Relaxed crystal structures

Sc4Ga2O (I4/mmm), relaxed in r2SCAN:
{"group": "I4/mmm", "cell": {"a": 4.204, "c": 14.628}, "sites": [["Sc", "4c", 0, 0.5, 0], ["Sc", "4e", 0, 0, 0.1686], ["Ga", "4e", 0, 0, 0.3624], ["O", "2a", 0, 0, 0]]}

Y2Sc2Ga2O (I4/mmm), relaxed in r2SCAN:
{"group": "I4/mmm", "cell": {"a": 4.295, "c": 15.4}, "sites": [["Y", "4e", 0, 0, 0.1685], ["Sc", "4c", 0, 0.5, 0], ["Ga", "4e", 0, 0, 0.3693], ["O", "2a", 0, 0, 0]]}
